Relaxed crystal structures

NdThSb2 (I41/amd), relaxed in r2SCAN+rVV10:
{"group": "I4_1/amd", "origin": 2, "cell": {"a": 6.361, "c": 12.741}, "sites": [["Nd", "4a", 0, 0.75, 0.125], ["Th", "4b", 0, 0.25, 0.375], ["Sb", "8e", 0, 0.25, 0.1257]]}

BaTh3As4 (P63/mmc), relaxed in r2SCAN+rVV10:
{"group": "P6_3/mmc", "cell": {"a": 4.304, "c": 28.959}, "sites": [["Ba", "2c", "1/3", "2/3", 0.25], ["Th", "2a", 0, 0, 0], ["Th", "4f", "1/3", "2/3", 0.6187], ["As", "4e", 0, 0, 0.175], ["As", "4f", "1/3", "2/3", 0.0593]]}

BaTh3As4 (R-3m), relaxed in r2SCAN+rVV10:
{"group": "R-3m", "cell": {"a": 4.311, "c": 43.389}, "sites": [["Ba", "3a", 0, 0, 0], ["Th", "3b", 0, 0, 0.5], ["Th", "6c", 0, 0, 0.246], ["As", "6c", 0, 0, 0.1271], ["As", "6c", 0, 0, 0.3833]]}

CaTh3P4 (Cmmm), relaxed in r2SCAN+rVV10:
{"group": "Cmmm", "cell": {"a": 8.276, "b": 11.699, "c": 4.147}, "sites": [["Ca", "2a", 0, 0, 0], ["Th", "2b", 0.5, 0, 0], ["Th", "4f", 0.25, 0.25, 0.5], ["P", "4h", 0.253, 0, 0.5], ["P", "4i", 0, 0.2498, 0]]}

SmThN2 (R-3m), relaxed in r2SCAN+rVV10:
{"group": "R-3m", "cell": {"a": 3.622, "c": 17.617}, "sites": [["Sm", "3a", 0, 0, 0], ["Th", "3b", 0, 0, 0.5], ["N", "6c", 0, 0, 0.2475]]}

ThNbC2 (Pnma), relaxed in r2SCAN+rVV10:
{"group": "Pnma", "cell": {"a": 5.992, "b": 3.525, "c": 11.367}, "sites": [["Th", "4c", 0.0826, 0.25, 0.1411], ["Nb", "4c", 0.415, 0.25, 0.8937], ["C", "4c", 0.1655, 0.25, 0.7531], ["C", "4c", 0.2169, 0.25, 0.4834]]}

ThNbC2 (R-3m), relaxed in r2SCAN+rVV10:
{"group": "R-3m", "cell": {"a": 3.385, "c": 17.524}, "sites": [["Th", "3a", 0, 0, 0], ["Nb", "3b", 0, 0, 0.5], ["C", "6c", 0, 0, 0.2362]]}

YThAs2 (R-3m), relaxed in r2SCAN+rVV10:
{"group": "R-3m", "cell": {"a": 4.181, "c": 20.349}, "sites": [["Y", "3a", 0, 0, 0], ["Th", "3b", 0, 0, 0.5], ["As", "6c", 0, 0, 0.2527]]}
